Relaxed point defects in ZrSi (Cmcm)

Each is one defect in a periodic cell, named by the atoms that it adds and removes. Nearby atoms may have rearranged, and its site needn't be the most stable one. Unless it was free, the lattice is the bulk crystal's, which may come from another functional.

Ta in place of one Zr atom (Si24TaZr23), relaxed in r2SCAN:
48
Lattice="0 -9.9454 0 5.6522 4.9727 -7.5213 5.6522 -4.9727 7.5213" pbc="T T T"
Ta 5.652 -3.541 -6.581
Si 5.652 -0.832 -6.581
Zr 5.652 -6.418 -4.701
Si 3.803 -4.191 -4.724
Si 7.501 -4.191 -4.724
Zr 3.777 -1.456 -4.705
Zr 7.527 -1.456 -4.705
Si 5.652 0.758 -4.697
Si 3.772 -5.739 -2.822
Si 7.532 -5.739 -2.822
Zr 5.652 -3.524 -2.823
Si 5.652 -0.771 -2.811
Zr 3.759 1.445 -2.808
Zr 7.545 1.445 -2.808
Si 1.849 -9.164 -0.917
Si 5.652 -9.168 -0.933
Si 9.455 -9.164 -0.917
Zr 1.875 -6.429 -0.936
Zr 5.652 -6.416 -0.937
Zr 9.43 -6.429 -0.936
Si 3.767 -4.197 -0.941
Si 7.537 -4.197 -0.941
Zr 3.755 -1.437 -0.933
Zr 7.549 -1.437 -0.933
Zr 3.755 -8.497 0.94
Zr 7.549 -8.497 0.94
Si 3.767 -5.743 0.94
Si 7.537 -5.743 0.94
Zr 1.874 -3.534 0.94
Zr 5.652 -3.524 0.94
Zr 9.43 -3.534 0.94
Si 1.861 -0.765 0.94
Si 5.652 -0.771 0.94
Si 9.443 -0.765 0.94
Zr 3.755 -11.382 2.813
Zr 7.549 -11.382 2.813
Si 5.652 -9.168 2.813
Zr 5.652 -6.416 2.817
Si 3.767 -4.197 2.821
Si 7.537 -4.197 2.821
Si 5.652 -10.717 4.691
Zr 3.759 -8.5 4.688
Zr 7.545 -8.5 4.688
Si 3.772 -5.739 4.702
Si 7.532 -5.739 4.702
Zr 5.652 -3.524 4.703
Si 5.652 -9.187 6.578
Zr 5.652 -6.418 6.581

Ta in place of one Si atom (Si23TaZr24), relaxed in r2SCAN:
48
Lattice="0 -9.9454 0 5.6522 4.9727 -7.5213 5.6522 -4.9727 7.5213" pbc="T T T"
Zr 5.652 -3.652 -6.581
Ta 5.652 -0.918 -6.581
Zr 5.652 -6.407 -4.698
Si 3.76 -4.21 -4.702
Si 7.544 -4.21 -4.702
Si 5.652 0.771 -4.675
Zr 3.729 -1.431 -4.629
Zr 7.576 -1.431 -4.629
Si 3.783 -5.739 -2.837
Si 7.521 -5.739 -2.837
Zr 5.652 -3.522 -2.82
Si 5.652 -0.75 -2.795
Zr 3.768 1.456 -2.809
Zr 7.537 1.456 -2.809
Zr 1.923 -6.403 -1.012
Zr 9.381 -6.403 -1.012
Si 1.892 -9.182 -0.939
Si 5.652 -9.165 -0.927
Si 9.412 -9.182 -0.939
Zr 5.652 -6.4 -0.927
Si 3.762 -4.193 -0.945
Si 7.543 -4.193 -0.945
Zr 3.773 -1.44 -0.938
Zr 7.531 -1.44 -0.938
Zr 3.766 -8.504 0.94
Zr 7.538 -8.504 0.94
Si 3.741 -5.731 0.94
Si 7.563 -5.731 0.94
Zr 1.863 -3.522 0.94
Zr 5.652 -3.528 0.94
Zr 9.441 -3.522 0.94
Si 1.902 -0.788 0.94
Si 5.652 -0.77 0.94
Si 9.402 -0.788 0.94
Zr 3.773 -11.385 2.818
Zr 7.531 -11.385 2.818
Si 5.652 -9.165 2.808
Zr 5.652 -6.4 2.808
Si 3.762 -4.193 2.825
Si 7.543 -4.193 2.825
Si 5.652 -10.695 4.676
Zr 3.768 -8.489 4.689
Zr 7.537 -8.489 4.689
Si 3.783 -5.739 4.717
Si 7.521 -5.739 4.717
Zr 5.652 -3.522 4.701
Si 5.652 -9.174 6.555
Zr 5.652 -6.407 6.578
